Relaxed surfaces of ZrNb5C6 (C2/m)

Miller indices refer to the conventional cell with roughly a = 5.6 Å, b = 9.6 Å, c = 5.6 Å, beta = 109.6°. A slab's termination, or an adsorbate's site, needn't be the most stable one. Unless it was free, the lattice is the bulk crystal's, which may come from another functional.

A (131) slab (30 C, 25 Nb and 5 Zr atoms), relaxed in r2SCAN:
60
Lattice="7.1412 0 0 2.8573 8.5681 0 0 0 24.0997" pbc="T T F"
C 2.905 1.42 7.522
Zr 0.717 2.141 7.515
C 5.67 2.876 7.52
C 8.581 4.326 7.517
C 4.271 5.71 7.524
C 7.146 7.139 7.489
C 2.862 8.521 7.492
Nb 4.986 0.703 7.688
Nb 3.582 3.589 7.675
Nb 6.425 5.015 7.691
Nb 2.158 6.421 7.689
Nb 4.989 7.835 7.689
C 3.578 3.572 9.74
Nb 0.024 0.054 9.802
C 4.995 0.742 9.774
Nb 2.804 1.43 9.801
C 0.714 2.141 9.768
Nb 5.766 2.843 9.805
Nb 8.535 4.232 9.804
C 6.424 4.979 9.78
Nb 4.299 5.722 9.817
C 2.179 6.413 9.773
Zr 7.146 7.142 9.84
C 4.973 7.86 9.791
Nb 5.007 0.728 12.018
C 2.864 1.404 12.046
C 5.742 2.847 12.04
Zr 3.571 3.57 12.05
Nb 6.424 4.989 12.008
Nb 5 7.854 12.05
C 2.86 8.567 12.012
Nb 0.719 2.152 12.092
C 8.542 4.294 12.06
C 4.279 5.737 12.053
Nb 9.277 6.413 12.082
C 7.14 7.142 12.088
C 4.964 0.728 14.326
Nb 2.844 1.419 14.283
C 7.861 2.161 14.319
Nb 5.749 2.908 14.296
Nb 8.518 4.298 14.295
C 6.429 5 14.331
Nb 4.339 5.71 14.299
C 2.148 6.398 14.326
Nb 7.119 7.087 14.298
C 5.027 7.849 14.309
Zr 9.995 8.567 14.259
C 3.565 3.568 14.36
Nb 4.985 0.72 16.411
Nb 0.718 2.126 16.409
Nb 3.56 3.552 16.425
Nb 2.157 6.438 16.412
Nb 5.011 7.874 16.411
C 7.138 0.002 16.61
C 2.872 1.43 16.575
C 5.703 2.815 16.583
C 1.473 4.264 16.58
Zr 6.426 5 16.585
C 4.238 5.721 16.578
C 7.138 7.188 16.607

A (10-1) slab (30 C, 25 Nb and 5 Zr atoms), relaxed in r2SCAN:
60
Lattice="6.3876 0 0 0 9.5797 0 0 0 24.0794" pbc="T T F"
C 3.187 0 7.483
C 6.386 0 7.488
C 3.229 3.163 7.502
C 6.353 3.156 7.502
Zr 1.593 4.79 7.516
C 3.229 6.416 7.502
C 6.353 6.423 7.502
Nb 1.588 1.577 7.672
Nb 4.797 1.587 7.677
Nb 4.781 4.79 7.658
Nb 1.588 8.002 7.672
Nb 4.797 7.993 7.677
C 4.774 4.79 9.731
Nb 0.021 0 9.798
Zr 3.184 0 9.82
C 1.573 1.615 9.78
C 4.812 1.624 9.763
Nb 0.029 3.218 9.788
Nb 3.152 3.212 9.794
C 1.599 4.79 9.751
Nb 0.029 6.362 9.788
Nb 3.152 6.368 9.794
C 1.573 7.965 9.78
C 4.812 7.956 9.763
C 6.366 0 12.006
Nb 1.595 1.599 12.04
Nb 4.789 1.598 12.04
C 0.022 3.171 12.035
C 3.168 3.171 12.044
Nb 1.595 4.79 12.04
Zr 4.789 4.79 12.04
C 0.022 6.409 12.035
C 3.168 6.409 12.044
Nb 1.595 7.98 12.04
Nb 4.789 7.981 12.04
C 3.212 0 12.073
Zr 0.006 0 14.26
Nb 3.17 0 14.282
C 1.617 1.615 14.3
C 4.766 1.624 14.316
Nb 0.039 3.212 14.286
Nb 3.161 3.218 14.291
C 1.591 4.79 14.329
C 4.804 4.79 14.348
Nb 0.039 6.368 14.286
Nb 3.161 6.362 14.291
C 1.617 7.965 14.3
C 4.766 7.956 14.316
Nb 1.603 1.577 16.407
Nb 4.781 1.587 16.403
Nb 4.797 4.79 16.422
Nb 1.603 8.002 16.407
Nb 4.781 7.993 16.403
C 0.003 0 16.597
C 3.192 0 16.591
C 3.225 3.156 16.577
C 6.35 3.163 16.577
Zr 1.597 4.79 16.563
C 3.225 6.423 16.577
C 6.35 6.416 16.577
